Relaxed structures from a DFT study of interstitial H in amorphous In-Ga oxide (In:Ga = 1:1)

They can include metastable forms and reference structures, such as a clean host or a free molecule. Learned potentials proposed many of the starting structures, and made any amorphous part.

A periodic cell (Ga36HIn36O108, charge -1), relaxed in HSE06:
181
Lattice="13.2129 0 0 0 13.2129 0 0 0 13.2129" pbc="T T T"
O 3.112 7.879 0.022
O 1.997 10.805 0.097
O 1.405 3.424 0.241
In 5.763 5.537 0.151
O 8.93 12.058 0.199
O 5.782 0.066 0.276
O 9.072 3.292 0.257
Ga 0.195 4.838 0.37
In 8.187 8.121 0.406
Ga 12.653 13.184 0.43
O 2.799 0.84 0.608
O 11.106 1.058 0.569
In 4.726 1.999 0.598
In 9.785 5.285 0.553
O 6.341 3.468 0.708
O 10.279 7.43 0.713
In 0.047 10.128 0.883
Ga 2.993 6.312 0.965
O 11.82 4.736 1.32
In 3.19 9.536 1.274
O 1.346 5.85 1.573
Ga 2.397 12.534 1.631
In 11.56 2.73 1.709
O 9.097 9.589 1.735
O 3.693 3.421 1.815
O 0.523 12.244 1.786
Ga 6.65 0.053 1.9
O 8.202 1.162 1.93
O 0.011 1.51 1.947
O 4.658 6.11 1.866
Ga 8.972 11.4 1.894
In 1.901 2.431 2.037
O 7.209 7.323 2.045
O 3.737 11.409 2.21
Ga 10.481 8.478 2.251
O 1.374 9.206 2.35
In 7.613 3.248 2.355
O 8.825 4.927 2.364
O 5.479 1.253 2.622
O 11.916 9.553 2.624
O 4.517 8.835 2.737
O 7.317 11.814 2.804
Ga 5.597 7.413 2.885
O 10.2 12.266 3.012
O 2.373 0.507 3.261
Ga 4.229 4.23 3.37
Ga 1.193 5.4 3.361
O 10.809 2.362 3.597
O 0.742 3.648 3.573
O 10.046 7.368 3.61
In 0.274 0.396 3.682
O 6.054 4.179 3.653
In 8.262 6.325 3.737
In 9.346 0.868 3.756
In 4.754 10.599 3.828
O 2.99 5.557 3.963
O 13.157 6.564 3.972
In 0.541 8.587 4.117
In 11.269 10.817 4.183
In 4.277 0.94 4.255
O 3.403 2.83 4.416
O 8.361 2.814 4.351
O 6.369 6.951 4.538
O 6.446 9.744 4.728
O 12.744 12.088 4.839
O 9.44 10.337 4.892
In 11.32 6.42 4.952
In 7.569 11.482 5.042
O 5.177 12.405 5.039
Ga 10.138 3.409 5.09
O 9.445 5.236 5.297
O 11.96 8.66 5.316
O 8.488 0.05 5.434
O 0.109 1.524 5.443
Ga 0.33 3.362 5.466
In 6.723 3.61 5.541
O 2.074 7.599 5.469
O 11.891 4.359 5.596
O 3.732 10.292 5.577
Ga 6.561 8.292 5.847
O 1.002 10.061 5.768
Ga 2.833 5.914 5.869
O 5.165 2.085 6.047
Ga 3.561 3.217 6.224
O 1.843 4.296 6.215
O 4.586 4.821 6.201
Ga 2.519 9.176 6.289
Ga 0.737 11.779 6.289
O 10.321 2.016 6.416
O 8.355 7.913 6.362
Ga 9.191 9.555 6.51
Ga 4.212 11.805 6.63
O 2.406 12.62 6.61
O 7.533 2.314 6.989
O 7.754 10.574 6.976
Ga 8.877 0.857 7.147
O 7.172 5.07 7.091
O 11.131 6.758 7.114
In 12.104 1.14 7.247
Ga 12.009 8.471 7.159
O 5.504 7.77 7.287
In 8.928 6.255 7.476
Ga 5.944 1.288 7.587
O 13.106 3.063 7.604
Ga 5.242 5.913 7.611
O 10.651 9.712 7.626
O 3.177 6.253 7.711
O 13.025 12.48 7.683
O 4.527 0.105 7.817
In 11.891 4.782 7.831
O 2.984 2.47 7.851
O 10.261 12.93 7.919
O 2.884 8.872 8.03
O 4.973 10.749 7.952
Ga 2.78 0.599 8.065
O 7.251 13.188 8.083
O 0.221 8.534 8.235
Ga 1.765 7.355 8.433
O 9.841 4.646 8.495
O 0.593 5.734 8.54
In 7.865 3.601 8.643
Ga 4.676 9.046 8.592
In 1.614 3.855 8.688
Ga 10.4 11.276 8.709
In 6.859 11.199 8.778
O 8.92 1.754 9.013
O 6.063 2.295 9.253
O 5.766 5.291 9.256
O 12.136 1.106 9.529
O 1.884 0.331 9.588
O 8.199 6.941 9.559
O 8.858 10.739 9.596
O 6.331 9.264 9.656
In 0.08 12.504 9.853
Ga 10.362 1.199 9.973
O 12.088 4.551 9.986
O 11.644 11.11 10.088
In 7.458 0.689 10.18
In 4.783 3.626 10.232
O 3.036 4.776 10.19
O 1.546 7.428 10.307
In 8.418 8.84 10.321
Ga 13.197 6.067 10.392
O 11.956 7.451 10.402
O 3.911 8.922 10.447
In 13.156 9.141 10.419
O 1.162 10.756 10.359
Ga 10.258 4.531 10.543
O 1.368 2.863 10.637
O 8.332 4.341 10.617
Ga 7.013 5.937 10.702
O 6.485 12.182 10.678
O 10.517 2.708 11.046
O 9.627 13.164 11.102
In 12.632 2.518 11.227
In 3.34 6.919 11.252
Ga 5.609 8.976 11.435
In 2.904 10.631 11.412
O 3.7 12.554 11.446
In 2.365 0.943 11.612
O 6.108 4.404 11.617
O 5.506 7.042 11.554
O 9.97 9.111 11.718
O 3.804 2.543 11.864
Ga 2.323 4.021 11.89
O 0.782 5.441 11.949
O 10.544 5.82 11.905
In 10.278 11.232 11.9
O 0.275 0.506 12
O 7.529 1.666 11.961
Ga 11.156 7.702 12.132
O 7.323 9.126 12.118
Ga 5.365 12.117 12.127
Ga 7.625 3.463 12.276
O 4.837 10.344 12.509
O 12.691 8.753 12.57
O 3.549 5.316 12.713
O 7.753 6.122 12.748
H 12.32 3.274 12.8
In 9.184 0.962 13.064
O 11.918 11.526 13.169

A periodic cell (Ga36HIn36O108, charge +1), relaxed in r2SCAN:
181
Lattice="13.2129 0 0 0 13.2129 0 0 0 13.2129" pbc="T T T"
O 1.175 3.323 0.076
O 2.04 10.905 0.105
In 5.768 5.583 0.163
O 5.769 0.021 0.313
O 8.972 3.251 0.273
Ga 0.244 4.93 0.325
O 8.912 12.025 0.273
Ga 12.71 0.078 0.417
O 11.114 1.369 0.449
In 8.208 8.128 0.4
O 2.792 0.814 0.541
In 9.748 5.238 0.528
In 4.753 1.986 0.576
O 6.3 3.501 0.726
O 10.305 7.39 0.745
In 0.047 10.188 0.899
Ga 2.985 6.343 0.973
O 11.819 4.612 1.055
In 3.256 9.554 1.228
Ga 2.432 12.452 1.522
O 1.335 5.83 1.563
O 3.62 3.42 1.725
O 9.076 9.545 1.785
O 0.551 12.211 1.793
O 13.185 1.397 1.904
In 1.889 2.345 1.903
O 4.615 6.068 1.901
Ga 6.593 0.004 1.959
O 8.172 1.115 1.977
O 7.171 7.172 1.967
Ga 8.94 11.353 1.972
In 11.889 2.967 2.226
O 3.824 11.427 2.175
In 7.638 3.238 2.328
Ga 10.497 8.455 2.27
O 1.415 9.216 2.302
O 8.957 4.863 2.418
O 5.472 1.282 2.621
O 11.934 9.543 2.629
O 4.557 8.825 2.708
Ga 5.598 7.38 2.884
O 7.274 11.775 2.861
O 10.211 12.254 3.017
O 2.4 0.493 3.188
Ga 4.224 4.226 3.275
O 0.537 3.608 3.417
Ga 1.163 5.357 3.362
O 6.054 4.178 3.614
O 10.019 7.372 3.639
In 0.351 0.265 3.678
In 8.256 6.278 3.739
In 9.335 0.824 3.801
O 10.838 2.289 3.779
In 4.801 10.594 3.808
O 2.942 5.497 3.924
O 13.135 6.551 3.938
In 0.551 8.593 4.068
In 4.257 0.913 4.244
In 11.254 10.767 4.237
O 8.374 2.788 4.347
O 3.402 2.828 4.355
O 6.366 6.925 4.533
O 6.458 9.724 4.75
O 9.387 10.354 4.903
O 12.723 12.056 4.886
In 11.312 6.428 4.965
In 7.505 11.513 5.123
O 5.222 12.411 5.063
Ga 10.096 3.404 5.181
O 9.439 5.226 5.338
O 11.95 8.683 5.304
O 0.108 1.474 5.406
O 2.139 7.608 5.364
O 8.454 0.074 5.493
In 6.743 3.546 5.492
Ga 0.279 3.301 5.554
O 11.879 4.348 5.582
O 3.751 10.32 5.558
O 1.025 10.036 5.742
Ga 2.828 5.927 5.84
Ga 6.547 8.268 5.843
O 5.186 2.087 6.025
O 1.813 4.27 6.109
Ga 3.585 3.217 6.156
O 4.541 4.875 6.212
Ga 2.561 9.163 6.234
Ga 0.752 11.739 6.307
O 8.333 7.906 6.373
O 10.295 2.053 6.518
Ga 9.155 9.555 6.516
Ga 4.208 11.812 6.646
O 2.401 12.649 6.586
O 7.546 2.328 7.041
O 7.212 5.084 6.974
O 7.74 10.579 7.035
O 11.122 6.769 7.116
Ga 8.877 0.852 7.211
In 12.075 1.079 7.222
Ga 11.978 8.495 7.154
O 5.471 7.7 7.272
Ga 5.514 5.834 7.518
In 8.973 6.269 7.486
Ga 5.941 1.29 7.598
O 13.136 3.051 7.58
O 10.608 9.697 7.649
O 2.883 6.13 7.726
O 13.018 12.429 7.694
O 4.513 0.121 7.824
O 3.031 2.537 7.818
In 11.865 4.737 7.821
O 10.259 12.899 7.88
Ga 2.764 0.665 8.033
O 2.894 8.828 7.981
O 4.948 10.739 7.976
O 7.258 13.197 8.123
O 0.179 8.631 8.237
Ga 1.669 7.42 8.409
In 1.8 4.162 8.495
O 9.838 4.638 8.539
O 0.426 5.806 8.521
Ga 4.671 9.013 8.584
In 7.845 3.619 8.688
Ga 10.383 11.271 8.713
In 6.838 11.188 8.823
O 8.96 1.784 9.138
O 5.935 5.189 9.199
O 6.058 2.262 9.28
O 12.084 1.093 9.478
O 1.857 0.367 9.556
O 8.233 6.916 9.579
O 6.334 9.218 9.646
O 8.871 10.775 9.68
In 0.076 12.488 9.832
O 12.089 4.505 10.014
Ga 10.374 1.246 10.138
O 11.632 11.105 10.111
In 7.435 0.68 10.21
In 4.792 3.632 10.212
O 3.123 4.901 10.193
O 1.484 7.464 10.29
In 8.427 8.84 10.335
Ga 13.148 6.117 10.369
O 11.889 7.479 10.421
O 3.905 8.903 10.429
In 13.096 9.188 10.42
O 1.162 10.773 10.367
O 1.53 2.964 10.47
Ga 10.28 4.53 10.6
O 8.396 4.258 10.685
Ga 7.069 5.938 10.75
O 6.524 12.131 10.733
In 12.827 2.566 10.869
In 3.309 6.913 11.218
O 9.616 13.21 11.225
O 10.774 2.7 11.308
Ga 5.6 8.947 11.434
In 2.916 10.629 11.381
O 3.748 12.547 11.394
In 2.419 0.937 11.553
O 6.106 4.427 11.613
O 5.503 7.018 11.558
O 9.93 9.108 11.812
O 3.805 2.568 11.857
Ga 2.343 4.037 11.853
O 0.781 5.456 11.887
O 10.576 5.816 11.923
In 10.254 11.24 11.929
O 0.276 0.641 11.961
O 7.408 1.63 12.014
O 7.3 9.139 12.127
Ga 11.153 7.717 12.181
Ga 5.376 12.078 12.155
Ga 7.556 3.432 12.291
O 4.806 10.307 12.532
O 12.669 8.822 12.583
O 3.5 5.305 12.738
O 7.79 6.128 12.702
H 11.134 1.995 12.896
In 9.036 0.914 13.184
O 3.098 7.885 13.206
O 11.913 11.668 13.183

A periodic cell (Ga36HIn36O108, charge +1), relaxed in HSE06:
181
Lattice="13.2129 0 0 0 13.2129 0 0 0 13.2129" pbc="T T T"
O 3.101 7.881 0.013
O 1.196 3.334 0.085
In 5.748 5.554 0.136
O 2.046 10.869 0.124
O 5.772 0.03 0.289
O 8.973 3.27 0.273
Ga 0.256 4.928 0.337
O 8.942 12.043 0.275
Ga 12.72 0.092 0.412
O 11.121 1.362 0.435
In 8.183 8.123 0.418
O 2.799 0.803 0.544
In 9.749 5.243 0.537
In 4.743 1.979 0.576
O 6.292 3.482 0.714
O 10.277 7.41 0.735
In 0.037 10.2 0.914
Ga 3.001 6.33 0.975
O 11.828 4.609 1.064
In 3.208 9.522 1.281
Ga 2.437 12.445 1.527
O 1.35 5.83 1.568
O 3.621 3.397 1.745
O 9.068 9.561 1.774
O 0.562 12.226 1.78
Ga 6.597 0.013 1.936
O 13.181 1.399 1.912
In 1.887 2.332 1.878
O 4.645 6.08 1.872
O 8.164 1.136 1.968
O 7.2 7.235 2.014
Ga 8.941 11.366 1.966
O 3.797 11.396 2.197
In 11.925 2.985 2.252
In 7.626 3.255 2.321
Ga 10.48 8.472 2.266
O 1.373 9.218 2.333
O 8.908 4.89 2.399
O 5.45 1.256 2.605
O 11.902 9.572 2.621
O 4.539 8.813 2.735
O 7.282 11.794 2.847
Ga 5.604 7.381 2.884
O 10.192 12.275 3.026
O 2.4 0.499 3.184
Ga 4.214 4.185 3.302
O 0.549 3.604 3.398
Ga 1.175 5.346 3.363
O 6.038 4.143 3.629
O 10.046 7.364 3.626
In 0.368 0.276 3.677
In 8.277 6.304 3.739
In 9.321 0.849 3.788
O 10.81 2.32 3.752
In 4.781 10.584 3.826
O 2.951 5.474 3.927
O 13.156 6.536 3.958
In 0.559 8.574 4.102
In 4.258 0.908 4.235
In 11.253 10.8 4.21
O 8.37 2.801 4.338
O 3.408 2.803 4.387
O 6.385 6.929 4.532
O 6.447 9.736 4.76
O 12.764 12.033 4.846
O 9.412 10.352 4.9
In 11.326 6.433 4.97
In 7.529 11.505 5.092
O 5.188 12.415 5.053
Ga 10.1 3.413 5.176
O 9.455 5.238 5.317
O 2.172 7.609 5.349
O 11.972 8.649 5.311
O 0.074 1.478 5.394
O 8.444 0.078 5.467
In 6.759 3.529 5.494
Ga 0.267 3.297 5.586
O 11.879 4.352 5.59
O 3.736 10.327 5.567
Ga 2.819 5.919 5.846
Ga 6.552 8.269 5.841
O 1.024 10.016 5.777
O 5.201 2.107 6.045
O 1.806 4.258 6.103
Ga 3.595 3.218 6.175
O 4.518 4.891 6.245
Ga 2.569 9.152 6.246
Ga 0.757 11.732 6.298
O 8.333 7.92 6.396
O 10.29 2.044 6.498
Ga 9.159 9.568 6.517
Ga 4.203 11.819 6.646
O 2.394 12.645 6.602
O 7.229 5.078 6.955
O 7.749 10.605 7.008
O 7.557 2.331 7.052
O 11.117 6.766 7.119
Ga 8.871 0.845 7.194
In 12.057 1.081 7.217
Ga 11.978 8.49 7.16
O 5.48 7.695 7.273
Ga 5.556 5.831 7.509
In 8.977 6.272 7.481
Ga 5.942 1.296 7.607
O 13.109 3.049 7.582
O 10.621 9.711 7.628
O 2.815 6.12 7.725
O 13.014 12.44 7.666
O 4.507 0.132 7.816
O 3.008 2.538 7.818
In 11.854 4.738 7.834
O 10.253 12.896 7.863
Ga 2.761 0.667 8.038
O 2.902 8.805 7.986
O 4.952 10.741 7.966
O 7.256 13.204 8.118
O 0.166 8.613 8.261
Ga 1.653 7.418 8.431
In 1.804 4.181 8.498
O 9.826 4.645 8.522
O 0.402 5.787 8.552
Ga 4.67 9.022 8.592
In 7.864 3.613 8.69
Ga 10.379 11.274 8.709
In 6.841 11.192 8.8
O 8.965 1.776 9.145
O 5.963 5.174 9.188
O 6.059 2.266 9.284
O 12.08 1.069 9.472
O 1.847 0.37 9.559
O 8.229 6.932 9.588
O 6.326 9.233 9.646
O 8.853 10.753 9.625
In 0.086 12.462 9.787
O 12.063 4.499 10.022
Ga 10.374 1.23 10.142
O 11.633 11.121 10.098
In 7.438 0.685 10.2
In 4.801 3.634 10.213
O 3.144 4.896 10.193
O 1.487 7.452 10.307
In 8.425 8.851 10.339
Ga 13.133 6.101 10.386
O 3.897 8.902 10.436
In 13.113 9.172 10.449
O 1.159 10.765 10.395
O 1.509 2.995 10.451
O 11.903 7.479 10.456
Ga 10.279 4.519 10.63
O 8.404 4.259 10.682
Ga 7.069 5.943 10.749
O 6.511 12.155 10.7
In 12.826 2.544 10.831
In 3.31 6.918 11.227
O 9.632 13.19 11.222
O 10.79 2.68 11.304
Ga 5.601 8.945 11.426
In 2.918 10.617 11.409
O 3.727 12.537 11.403
O 5.493 7.011 11.54
In 2.416 0.928 11.556
O 6.116 4.415 11.601
O 3.791 2.56 11.848
Ga 2.337 4.036 11.841
O 9.948 9.146 11.778
O 0.774 5.444 11.894
O 10.561 5.821 11.938
In 10.293 11.254 11.942
O 0.292 0.674 11.973
O 7.459 1.631 11.998
O 7.306 9.1 12.12
Ga 5.375 12.086 12.129
Ga 11.139 7.74 12.19
Ga 7.568 3.43 12.288
O 4.829 10.319 12.499
O 12.658 8.84 12.601
O 3.499 5.303 12.731
O 7.756 6.122 12.721
H 11.152 1.987 12.888
In 9.056 0.918 13.182
O 11.934 11.679 13.185

A periodic cell (Ga36HIn36O108, charge +1), relaxed in r2SCAN:
181
Lattice="13.2129 0 0 0 13.2129 0 0 0 13.2129" pbc="T T T"
O 11.876 11.537 0.046
O 0.902 3.246 0.081
O 2.034 10.843 0.101
O 9.025 3.281 0.194
O 8.979 12.143 0.237
O 5.737 0.044 0.295
O 11.384 1.357 0.303
Ga 0.141 4.981 0.335
In 5.928 5.653 0.251
In 8.229 8.154 0.366
In 9.735 5.265 0.494
O 2.799 0.8 0.613
In 4.715 2.015 0.581
Ga 12.696 13.112 0.578
O 6.304 3.496 0.728
O 10.308 7.409 0.72
Ga 2.966 6.249 0.903
In 0.067 10.087 0.89
O 11.75 4.632 1.115
In 3.248 9.5 1.23
O 1.323 5.764 1.546
Ga 2.439 12.433 1.597
O 3.548 3.429 1.707
O 9.079 9.588 1.745
O 7.041 7.137 1.827
Ga 6.681 0.067 1.875
O 8.26 1.169 1.926
O 4.569 6.004 1.877
Ga 9 11.413 1.914
O 0.574 12.116 1.877
O 0.004 1.319 2.044
In 1.847 2.339 1.993
In 11.769 2.788 1.986
Ga 10.482 8.477 2.246
O 3.832 11.377 2.162
O 8.829 4.881 2.346
O 1.413 9.136 2.298
In 7.567 3.209 2.38
O 5.553 1.328 2.606
O 11.936 9.523 2.632
O 4.489 8.78 2.758
O 7.345 11.846 2.814
Ga 5.535 7.343 2.868
O 10.266 12.284 2.995
O 2.444 0.44 3.247
Ga 4.18 4.238 3.267
Ga 1.125 5.357 3.352
O 0.557 3.599 3.456
O 6.004 4.195 3.621
O 9.96 7.382 3.593
O 10.788 2.35 3.689
In 8.22 6.259 3.717
In 0.405 0.243 3.797
In 9.338 0.84 3.797
In 4.795 10.578 3.804
O 2.908 5.511 3.928
O 13.092 6.556 3.898
In 0.539 8.576 4.076
In 4.334 0.932 4.237
In 11.267 10.783 4.217
O 3.377 2.816 4.333
O 8.315 2.814 4.377
O 6.368 6.939 4.495
O 6.485 9.724 4.694
In 11.262 6.464 4.925
O 9.402 10.358 4.881
O 12.704 12.054 4.96
O 5.236 12.391 5.05
Ga 10.063 3.421 5.137
In 7.521 11.512 5.076
O 9.385 5.245 5.331
O 11.936 8.682 5.292
O 2.055 7.574 5.443
O 8.471 0.065 5.479
O 0.121 1.492 5.472
Ga 0.252 3.329 5.462
In 6.66 3.626 5.545
O 11.849 4.384 5.53
O 3.783 10.281 5.565
O 1.036 10.033 5.721
Ga 2.811 5.893 5.833
Ga 6.553 8.284 5.821
O 5.147 2.068 6.029
Ga 3.53 3.186 6.154
O 1.785 4.274 6.152
O 4.559 4.799 6.17
Ga 2.561 9.154 6.234
O 8.34 7.924 6.346
Ga 0.744 11.703 6.366
O 10.298 2.057 6.464
Ga 9.171 9.573 6.503
Ga 4.23 11.794 6.639
O 2.41 12.578 6.643
O 7.519 2.316 7.007
O 7.748 10.594 7.011
O 7.112 5.077 7.126
O 11.091 6.803 7.088
Ga 11.997 8.503 7.143
Ga 8.883 0.872 7.18
In 12.079 1.102 7.284
O 5.486 7.758 7.25
In 8.876 6.283 7.499
Ga 5.943 1.3 7.617
O 13.021 3.096 7.574
Ga 5.202 5.904 7.606
O 10.635 9.728 7.63
In 11.85 4.855 7.711
O 3.15 6.227 7.68
O 13.041 12.44 7.741
O 4.541 0.105 7.831
O 2.941 2.458 7.785
O 10.291 12.934 7.869
O 2.899 8.883 7.992
O 4.976 10.752 7.978
O 7.281 0.003 8.147
Ga 2.787 0.599 8.065
O 0.214 8.608 8.212
Ga 1.764 7.4 8.37
O 9.845 4.68 8.529
O 0.554 5.809 8.456
In 1.584 3.895 8.564
Ga 4.699 9.027 8.567
In 7.845 3.599 8.652
Ga 10.423 11.303 8.701
In 6.861 11.205 8.814
O 8.987 1.809 9.08
O 6.053 2.324 9.279
O 5.683 5.375 9.309
O 1.896 0.434 9.62
O 12.171 1.079 9.601
O 8.212 6.93 9.572
O 6.356 9.232 9.646
O 8.907 10.804 9.667
O 12.07 4.732 9.91
In 0.113 12.521 9.871
Ga 10.442 1.34 10.057
H 12.657 3.966 10.106
O 2.944 4.707 10.095
O 11.659 11.099 10.113
In 7.53 0.663 10.228
In 4.745 3.65 10.251
Ga 0.035 6.256 10.325
O 1.567 7.464 10.257
O 11.907 7.53 10.345
In 8.446 8.858 10.312
O 1.203 10.783 10.338
O 3.944 8.867 10.424
In 13.067 9.26 10.363
Ga 10.209 4.597 10.539
O 0.938 3.083 10.569
O 8.316 4.297 10.629
Ga 7.003 5.945 10.714
O 6.575 12.127 10.745
O 10.758 2.855 11.143
O 9.69 0.071 11.165
In 3.349 6.879 11.222
Ga 5.627 8.946 11.439
In 2.929 10.55 11.397
O 3.796 12.453 11.375
In 2.477 0.783 11.638
O 6.067 4.443 11.662
O 5.515 7.029 11.657
In 12.668 2.21 11.776
O 3.641 2.549 11.829
Ga 2.13 4.01 11.756
O 9.955 9.123 11.778
O 0.684 5.525 11.913
O 10.587 5.845 11.875
In 10.25 11.273 11.902
O 7.477 1.628 12.014
O 0.406 0.351 12.117
Ga 11.168 7.72 12.126
O 7.332 9.181 12.106
Ga 5.423 12.041 12.161
Ga 7.544 3.429 12.271
O 12.711 8.766 12.537
O 3.352 5.23 12.626
O 7.864 6.151 12.649
O 4.833 10.274 12.556
In 9.266 1.065 13.117
O 3.105 7.833 13.205

A periodic cell (Ga36HIn36O108, charge +1), relaxed in HSE06:
181
Lattice="13.2129 0 0 0 13.2129 0 0 0 13.2129" pbc="T T T"
O 3.113 7.813 0.048
O 0.891 3.239 0.081
O 2.027 10.771 0.104
O 11.891 11.548 0.051
O 9.04 3.292 0.167
O 9.004 12.156 0.234
O 5.741 0.065 0.277
O 11.385 1.358 0.307
Ga 0.144 4.971 0.342
In 5.972 5.665 0.262
In 8.218 8.159 0.365
In 9.735 5.269 0.484
O 2.8 0.8 0.626
In 4.705 2.026 0.583
Ga 12.715 13.12 0.573
O 6.305 3.491 0.726
O 10.283 7.427 0.71
Ga 2.984 6.2 0.906
In 0.057 10.092 0.9
O 11.748 4.62 1.114
In 3.189 9.471 1.291
O 1.335 5.739 1.548
Ga 2.448 12.454 1.639
O 3.539 3.42 1.725
O 9.056 9.594 1.742
O 7.017 7.153 1.786
Ga 6.674 0.079 1.862
O 8.243 1.191 1.922
O 4.589 5.986 1.866
Ga 8.986 11.421 1.903
O 0.592 12.132 1.857
In 1.832 2.343 1.963
In 11.756 2.778 1.971
O 13.209 1.326 2.056
Ga 10.461 8.488 2.244
O 3.798 11.349 2.186
O 8.764 4.899 2.302
O 1.364 9.143 2.339
In 7.538 3.217 2.393
O 5.53 1.317 2.598
O 11.897 9.549 2.625
O 4.481 8.772 2.779
O 7.341 11.861 2.798
Ga 5.537 7.342 2.853
O 10.233 12.302 2.998
O 2.441 0.453 3.258
Ga 4.172 4.213 3.29
Ga 1.134 5.344 3.356
O 0.574 3.591 3.462
O 5.99 4.17 3.65
O 9.976 7.362 3.577
O 10.758 2.366 3.662
In 8.247 6.25 3.719
In 0.416 0.275 3.807
In 9.315 0.862 3.786
In 4.78 10.569 3.821
O 2.914 5.499 3.934
O 13.105 6.539 3.91
In 0.54 8.553 4.116
In 4.34 0.939 4.242
In 11.264 10.825 4.179
O 3.386 2.803 4.359
O 8.307 2.829 4.376
O 6.41 6.956 4.463
O 6.473 9.737 4.714
In 11.273 6.465 4.931
O 9.432 10.351 4.877
O 12.749 12.032 4.911
O 5.204 12.394 5.035
Ga 10.069 3.421 5.133
In 7.55 11.497 5.054
O 9.404 5.244 5.303
O 11.953 8.63 5.304
O 2.074 7.574 5.439
O 8.457 0.065 5.452
O 0.092 1.5 5.471
Ga 0.25 3.334 5.464
O 11.851 4.385 5.54
In 6.666 3.619 5.566
O 3.753 10.289 5.564
Ga 2.806 5.886 5.84
Ga 6.567 8.277 5.817
O 1.018 10.006 5.769
O 5.157 2.077 6.046
Ga 3.534 3.186 6.17
O 1.781 4.275 6.152
O 4.556 4.799 6.193
Ga 2.56 9.146 6.253
O 10.294 2.046 6.446
O 8.346 7.929 6.368
Ga 0.746 11.695 6.355
Ga 9.189 9.575 6.501
Ga 4.227 11.797 6.631
O 2.406 12.564 6.654
O 7.527 2.307 7.014
O 7.778 10.615 6.991
O 7.134 5.06 7.141
O 11.088 6.79 7.098
Ga 8.88 0.858 7.163
O 5.496 7.758 7.245
Ga 12.009 8.485 7.154
In 12.065 1.106 7.283
In 8.87 6.289 7.522
Ga 5.943 1.303 7.627
O 13.006 3.099 7.576
Ga 5.179 5.915 7.624
O 10.655 9.727 7.617
In 11.852 4.859 7.717
O 3.155 6.244 7.673
O 13.039 12.451 7.713
O 4.538 0.106 7.822
O 2.898 2.432 7.756
O 10.287 12.919 7.837
O 2.912 8.874 8.004
O 4.998 10.75 7.95
O 7.281 0.008 8.146
Ga 2.785 0.586 8.065
O 0.217 8.574 8.238
Ga 1.778 7.387 8.395
O 9.846 4.687 8.527
O 0.568 5.789 8.477
In 7.87 3.585 8.647
In 1.561 3.855 8.573
Ga 4.708 9.04 8.568
Ga 10.423 11.3 8.691
In 6.872 11.209 8.792
O 8.996 1.794 9.082
O 6.056 2.339 9.278
O 5.677 5.393 9.318
O 1.9 0.425 9.625
O 12.162 1.051 9.574
O 8.21 6.951 9.578
O 6.353 9.248 9.644
O 8.898 10.791 9.625
In 0.123 12.513 9.832
O 12.058 4.744 9.907
Ga 10.45 1.336 10.063
H 12.634 3.979 10.111
O 2.943 4.625 10.057
O 11.663 11.108 10.099
In 7.538 0.665 10.219
In 4.76 3.659 10.267
Ga 0.043 6.253 10.329
O 1.593 7.438 10.276
In 8.45 8.872 10.312
O 11.933 7.538 10.367
O 3.944 8.887 10.438
In 13.067 9.269 10.38
O 1.196 10.784 10.359
Ga 10.208 4.601 10.544
O 0.905 3.08 10.572
O 8.317 4.3 10.614
Ga 7 5.957 10.711
O 6.562 12.151 10.714
O 10.782 2.854 11.128
O 9.709 0.066 11.171
In 3.358 6.936 11.277
Ga 5.639 8.967 11.436
In 2.928 10.554 11.421
O 3.775 12.455 11.394
In 2.474 0.786 11.643
Ga 2.119 4.012 11.722
O 6.078 4.455 11.67
O 5.517 7.047 11.671
O 9.976 9.155 11.748
In 12.668 2.212 11.788
O 3.638 2.54 11.839
O 0.665 5.501 11.912
O 10.584 5.855 11.876
In 10.285 11.287 11.913
O 7.51 1.635 11.993
O 0.414 0.375 12.127
Ga 11.162 7.737 12.128
O 7.351 9.171 12.094
Ga 5.422 12.06 12.141
Ga 7.554 3.433 12.263
O 4.86 10.3 12.53
O 3.326 5.236 12.587
O 7.873 6.157 12.635
O 12.699 8.78 12.55
In 9.269 1.071 13.114
